Relaxed structures: ErAs on InAs(110)

The contact is strained to fit the semiconductor's face, in one or more orientations, and the learned potential PET-MAD chose the terminations. DFT then relaxed each cell, with the semiconductor's middle held.

A periodic cell with two interfaces (As42Er14In28), relaxed in r2SCAN:
84
Lattice="4.319 6.1079 0 -4.319 6.1079 0 2.1318 -3.0294 44.4183" pbc="T T T"
In 0 0 1.08
In 0 6.108 1.08
As -2.16 7.635 1.08
As 2.16 7.635 1.08
In -2.16 3.054 3.239
In 2.159 3.054 3.239
As 0 4.581 3.239
As 0 10.689 3.239
In 0 0 5.399
In 0 6.108 5.399
As -2.16 7.635 5.399
As 2.16 7.635 5.399
In 2.155 3.046 7.575
As -0.004 4.583 7.553
In 2.155 9.154 7.575
As -0.004 10.691 7.553
In -0.008 0.015 9.698
In -0.008 6.122 9.698
As -2.167 7.651 9.751
As 2.152 7.651 9.751
As -0.011 4.544 11.813
As 4.308 4.544 11.813
In 2.148 3.007 11.979
In 2.148 9.115 11.979
In -0.014 6.012 13.963
In 4.305 6.012 13.963
As 2.146 1.632 14.219
As 2.146 7.74 14.219
Er -0.016 2.167 16.352
As -0.016 5.062 16.396
As 4.303 5.062 16.396
Er -0.016 8.275 16.352
As 2.144 2.094 18.266
Er -2.175 5.175 18.252
Er 2.144 5.175 18.252
As 2.144 8.202 18.266
Er -0.016 2.1 20.265
As -0.016 5.147 20.256
As 4.302 5.147 20.256
Er -0.016 8.209 20.265
As 2.143 2.098 22.233
Er -2.176 5.153 22.233
Er 2.143 5.153 22.233
As 2.143 8.206 22.233
Er -0.017 2.104 24.198
As -0.017 5.149 24.208
As 4.302 5.149 24.208
Er -0.016 8.212 24.198
As 2.142 2.099 26.187
Er -2.176 5.181 26.202
Er 2.143 5.18 26.202
As 2.142 8.207 26.187
Er -0.017 2.176 28.095
As -0.017 5.068 28.051
As 4.302 5.068 28.051
Er -0.017 8.284 28.095
As 2.139 1.643 30.219
As 2.139 7.751 30.219
In -0.02 6.024 30.477
In 4.299 6.024 30.477
In 2.138 3.022 32.452
In 2.138 9.13 32.452
As -0.021 4.556 32.622
As 4.298 4.556 32.622
In -0.023 0.033 34.73
As 2.136 1.559 34.677
In -0.023 6.141 34.73
As 2.136 7.667 34.677
In 2.135 3.069 36.847
In 2.135 9.177 36.847
As -0.025 4.603 36.871
As 4.294 4.603 36.871
As 2.132 1.552 39.02
In -0.028 6.132 39.02
In 4.291 6.133 39.02
As 2.132 7.659 39.02
In -2.187 3.078 41.179
In 2.132 3.078 41.179
As -0.028 4.605 41.179
As 4.291 4.605 41.179
In -0.028 0.025 43.339
As 2.132 1.552 43.339
In -0.028 6.133 43.339
As 2.132 7.659 43.339

A periodic cell with two interfaces (As78Er30In48), relaxed in r2SCAN:
156
Lattice="8.6379 0 0 0 12.2159 0 -2.1729 1.0002 40.7073" pbc="T T T"
As 2.159 1.527 1.08
As 6.478 1.527 1.08
In 0 6.108 1.08
In 4.319 6.108 1.08
As 2.159 7.635 1.08
As 6.478 7.635 1.08
In 0 12.216 1.08
In 4.319 12.216 1.08
In 2.16 3.054 3.239
In 6.478 3.054 3.239
As 0 4.581 3.239
As 4.319 4.581 3.239
In 2.16 9.162 3.239
In 6.478 9.162 3.239
As 0 10.689 3.239
As 4.319 10.689 3.239
As 2.16 1.527 5.399
As 6.478 1.527 5.399
In 0 6.108 5.399
In 4.319 6.108 5.399
As 2.16 7.635 5.399
As 6.478 7.635 5.399
In 0 12.216 5.399
In 4.319 12.216 5.399
As -0.003 4.486 7.492
As 4.316 4.486 7.492
In 2.156 9.227 7.537
In 6.474 9.227 7.537
In 2.156 2.963 7.632
In 6.475 2.963 7.632
As -0.004 10.752 7.589
As 4.315 10.752 7.589
In -0.007 6.139 9.512
In 4.312 6.139 9.512
As 2.153 7.612 9.604
As 6.472 7.612 9.604
In -0.006 12.173 9.845
In 4.313 12.174 9.846
As 2.153 1.519 9.913
As 6.472 1.519 9.913
In 2.152 3.428 11.82
In 6.471 3.428 11.82
As -0.008 4.895 11.777
As 4.311 4.895 11.777
In 2.152 9.03 11.825
In 6.471 9.03 11.825
As -0.007 10.56 11.94
As 4.312 10.56 11.94
As 2.152 7.783 14.411
As 6.471 7.783 14.411
Er -0.008 5.712 14.526
Er 4.311 5.712 14.526
As 2.152 3.552 14.619
As 6.471 3.552 14.619
Er -0.008 9.913 14.675
Er 4.311 9.913 14.675
Er -0.008 1.541 14.843
Er 4.311 1.541 14.842
As 2.152 11.877 14.779
As 6.471 11.877 14.779
As -0.008 5.731 17.399
As 4.311 5.731 17.399
Er 2.152 7.777 17.434
Er 6.471 7.777 17.434
Er 2.152 3.682 17.48
Er 6.471 3.682 17.48
As -0.007 9.771 17.545
As 4.312 9.771 17.545
As -0.007 1.651 17.583
As 4.311 1.651 17.583
Er 2.153 11.8 17.583
Er 6.471 11.8 17.583
As 2.153 3.688 20.315
As 6.472 3.688 20.315
Er -0.006 5.719 20.293
Er 4.312 5.719 20.293
As 2.153 7.756 20.322
As 6.472 7.756 20.322
Er -0.006 1.639 20.391
Er 4.313 1.639 20.391
Er -0.006 9.789 20.402
Er 4.312 9.788 20.402
As 2.153 11.816 20.452
As 6.472 11.816 20.452
As -0.007 5.732 23.108
As 4.312 5.732 23.108
As -0.007 1.633 23.22
As 4.312 1.633 23.22
Er 2.153 3.662 23.159
Er 6.472 3.662 23.159
Er 2.153 7.753 23.194
Er 6.472 7.753 23.194
As -0.007 9.793 23.3
As 4.312 9.793 23.3
Er 2.153 11.845 23.312
Er 6.472 11.845 23.312
Er -0.007 5.634 25.854
Er 4.312 5.634 25.854
As 2.153 3.754 25.962
As 6.471 3.754 25.962
Er -0.006 1.777 26.068
Er 4.313 1.777 26.068
As 2.152 7.638 26.067
As 6.471 7.638 26.067
Er -0.007 9.778 26.178
Er 4.312 9.778 26.178
As 2.152 11.853 26.316
As 6.471 11.853 26.316
As -0.007 2.397 28.795
As 4.312 2.397 28.795
In 2.153 0.865 28.899
In 6.471 0.865 28.899
In 2.151 7.478 28.876
In 6.47 7.478 28.876
As -0.009 8.944 28.924
As 4.31 8.944 28.924
As 2.15 5.578 30.795
As 6.469 5.578 30.795
In -0.009 4.02 30.874
In 4.31 4.02 30.874
As 2.15 11.655 31.109
As 6.469 11.655 31.109
In -0.009 10.182 31.193
In 4.31 10.182 31.193
As -0.011 2.588 33.122
As 4.308 2.588 33.122
In 2.149 7.018 33.076
In 6.468 7.018 33.076
In 2.149 1.062 33.17
In 6.467 1.062 33.17
As -0.011 8.538 33.218
As 4.308 8.538 33.218
In -0.013 4.054 35.309
In 4.305 4.054 35.309
As 2.146 5.581 35.309
As 6.465 5.581 35.309
In -0.013 10.162 35.309
In 4.305 10.162 35.309
As 2.146 11.689 35.309
As 6.465 11.689 35.309
In 2.146 1 37.468
In 6.465 1 37.468
As -0.013 2.527 37.468
As 4.305 2.527 37.468
In 2.146 7.108 37.468
In 6.465 7.108 37.468
As -0.013 8.635 37.468
As 4.305 8.635 37.468
In -0.013 4.054 39.628
In 4.305 4.054 39.628
As 2.146 5.581 39.628
As 6.465 5.581 39.628
In -0.013 10.162 39.628
In 4.305 10.162 39.628
As 2.146 11.689 39.628
As 6.465 11.689 39.628

A periodic cell with two interfaces (As74Er30In45), relaxed in r2SCAN:
149
Lattice="0 6.1079 0 -17.2759 0 0 -6.4871 -0.0471 38.6691" pbc="T T T"
In -17.276 0 1.08
In -12.957 0 1.08
In -8.638 0 1.08
In -4.319 0 1.08
As -15.116 1.527 1.08
As -10.797 1.527 1.08
As -6.478 1.527 1.08
As -2.159 1.527 1.08
In -15.116 3.054 3.239
In -10.797 3.054 3.239
In -6.478 3.054 3.239
In -2.16 3.054 3.239
As -17.276 4.581 3.239
As -12.957 4.581 3.239
As -8.638 4.581 3.239
As -4.319 4.581 3.239
In -17.276 0 5.399
In -12.957 0 5.399
In -8.638 0 5.399
In -4.319 0 5.399
As -15.116 1.527 5.399
As -10.797 1.527 5.399
As -6.478 1.527 5.399
As -2.16 1.527 5.399
In -15.094 3.111 7.495
In -6.506 3.112 7.496
In -2.162 3.004 7.623
As -12.875 4.55 7.56
As -17.291 4.609 7.558
As -8.725 4.55 7.56
As -4.309 4.61 7.559
In -10.8 2.843 7.773
In -17.39 0.224 9.595
In -4.214 0.224 9.596
As -15.056 1.578 9.648
As -6.547 1.579 9.648
In -12.963 6.02 9.786
In -8.641 6.021 9.786
As -2.163 1.829 9.984
As -10.802 1.479 10.183
In -14.501 3.741 11.059
In -7.106 3.742 11.059
As -17.206 4.488 11.602
As -4.403 4.489 11.603
Er -10.805 2.478 13.374
As -10.806 5.553 13.419
As -13.706 2.552 13.477
As -7.905 2.553 13.477
Er -16.668 2.514 13.636
Er -4.943 2.515 13.636
Er -19.443 5.45 13.6
Er -13.614 5.608 13.577
Er -7.997 5.609 13.577
As -16.511 5.702 13.622
As -5.101 5.703 13.622
As -19.443 2.308 13.677
As -10.806 2.495 16.274
Er -10.806 5.569 16.31
As -16.557 2.49 16.438
Er -13.687 2.534 16.358
Er -7.925 2.534 16.359
As -5.054 2.49 16.439
As -19.443 5.474 16.448
As -13.693 5.575 16.369
As -7.918 5.575 16.37
Er -19.443 2.457 16.464
Er -16.587 5.499 16.456
Er -5.024 5.499 16.456
As -13.684 2.492 19.213
Er -10.806 2.497 19.152
As -7.927 2.492 19.214
Er -13.681 5.549 19.21
As -10.806 5.541 19.176
Er -7.931 5.549 19.21
As -19.444 2.456 19.324
Er -16.577 2.484 19.269
Er -5.035 2.483 19.27
Er -19.444 5.527 19.302
As -16.565 5.537 19.287
As -5.047 5.537 19.287
Er -13.686 2.46 22.013
As -10.806 2.482 22.031
Er -7.927 2.458 22.014
Er -10.806 5.566 22.004
As -16.557 2.494 22.137
As -5.056 2.493 22.138
As -13.693 5.548 22.071
As -7.919 5.546 22.071
Er -16.579 5.558 22.108
Er -5.033 5.557 22.108
Er -19.445 2.484 22.171
As -19.444 5.527 22.2
Er -10.812 2.548 24.81
As -10.808 5.489 24.839
Er -16.634 2.501 24.92
Er -4.984 2.499 24.921
As -13.707 2.641 24.918
As -7.914 2.636 24.92
Er -13.687 5.585 24.854
Er -7.927 5.582 24.855
As -16.579 5.524 25.002
As -5.035 5.52 25.002
As -19.446 2.468 25.065
Er -19.445 5.491 25.056
As -13.602 1.377 27.017
As -7.985 1.374 27.021
In -10.792 0.602 27.336
In -16.205 0.527 27.498
In -5.383 0.522 27.501
As -19.439 4.558 28.474
In -21.462 2.859 28.864
In -17.413 2.86 28.861
As -10.8 4.55 28.917
In -13.085 3.17 29.001
In -8.516 3.167 29
As -15.344 4.589 28.978
As -6.257 4.586 28.979
In -19.44 5.842 30.918
As -21.498 1.452 31.123
As -17.383 1.453 31.121
As -12.995 1.499 31.079
As -8.61 1.498 31.079
In -10.802 6.068 31.116
In -15.197 -0.019 31.155
In -6.408 -0.02 31.155
In -21.603 3.007 33.27
In -17.284 3.007 33.27
In -12.966 3.007 33.27
In -8.647 3.007 33.27
As -19.444 4.534 33.27
As -15.125 4.534 33.27
As -10.806 4.534 33.27
As -6.487 4.534 33.27
As -21.604 1.48 35.43
As -17.285 1.48 35.43
As -12.966 1.48 35.43
As -8.647 1.48 35.43
In -19.444 6.061 35.43
In -15.125 6.061 35.43
In -10.806 6.061 35.43
In -6.487 6.061 35.43
In -21.604 3.007 37.589
In -17.284 3.007 37.589
In -12.966 3.007 37.589
In -8.647 3.007 37.589
As -19.444 4.534 37.589
As -15.125 4.534 37.589
As -10.806 4.534 37.589
As -6.487 4.534 37.589
